Relaxed surfaces of LaSiN2H (Pca21)

Miller indices refer to the conventional cell with roughly a = 5.5 Å, b = 9.2 Å, c = 5.0 Å. A slab's termination, or an adsorbate's site, needn't be the most stable one. Unless it was free, the lattice is the bulk crystal's, which may come from another functional.

A (010) slab (8 H, 8 La, 16 N and 8 Si atoms), relaxed in PBEsol:
40
Lattice="4.8743 0 0 0 5.2298 0 0 0 34.8154" pbc="T T F"
H 3.635 1.321 8.034
H 1.188 3.941 8.068
La 4.849 0.042 9.486
La 2.399 2.601 9.468
N 4.855 2.614 10.222
N 2.411 5.219 10.222
Si 0.244 3.037 11.843
Si 2.678 4.802 11.843
N 1.998 3.197 12.148
N 4.433 4.642 12.144
N 1.994 0.583 13.1
N 4.433 2.026 13.102
Si 0.242 0.423 13.406
Si 2.68 2.186 13.407
N 4.854 0.005 15.03
N 2.418 2.601 15.032
La 4.854 2.64 15.765
La 2.416 5.197 15.765
H 1.201 1.304 17.387
H 3.638 1.304 17.387
H 1.201 3.919 17.429
H 3.638 3.919 17.429
La 4.854 0.025 19.05
La 2.416 2.582 19.051
N 4.854 2.619 19.785
N 2.418 5.216 19.784
Si 0.242 3.038 21.409
Si 2.68 4.801 21.408
N 1.994 3.198 21.715
N 4.433 4.641 21.713
N 1.998 0.582 22.667
N 4.433 2.027 22.671
Si 0.244 0.422 22.973
Si 2.678 2.187 22.972
N 2.411 2.604 24.594
N 4.855 5.229 24.593
La 4.849 2.657 25.329
La 2.399 5.216 25.347
H 1.188 1.326 26.747
H 3.635 3.936 26.782

A (010) slab (8 H, 8 La, 16 N and 8 Si atoms), relaxed in PBEsol:
40
Lattice="4.8743 0 0 0 5.2298 0 0 0 33.8267" pbc="T T F"
N 1.989 0.542 7.851
N 4.426 2.073 7.851
Si 0.375 0.68 8.272
Si 2.812 1.935 8.272
N 2.392 2.649 9.75
N 4.829 5.196 9.75
La 4.838 2.688 10.49
La 2.401 5.157 10.49
H 1.182 1.307 12.095
H 3.619 1.308 12.095
H 1.186 3.928 12.167
H 3.623 3.917 12.167
La 4.836 0.034 13.774
La 2.399 2.581 13.774
N 4.836 2.626 14.506
N 2.399 5.218 14.506
Si 0.222 3.041 16.131
Si 2.66 4.804 16.131
N 1.973 3.203 16.441
N 4.411 4.642 16.441
N 1.973 0.588 17.386
N 4.411 2.027 17.386
Si 0.222 0.426 17.696
Si 2.66 2.189 17.696
N 4.836 0.012 19.321
N 2.399 2.603 19.321
La 4.836 2.649 20.053
La 2.399 5.196 20.053
H 1.186 1.313 21.659
H 3.623 1.302 21.659
H 1.182 3.922 21.732
H 3.619 3.923 21.732
La 4.838 0.073 23.337
La 2.401 2.542 23.337
N 2.392 0.034 24.077
N 4.829 2.581 24.077
Si 0.375 3.295 25.555
Si 2.812 4.55 25.555
N 1.989 3.157 25.975
N 4.426 4.688 25.975
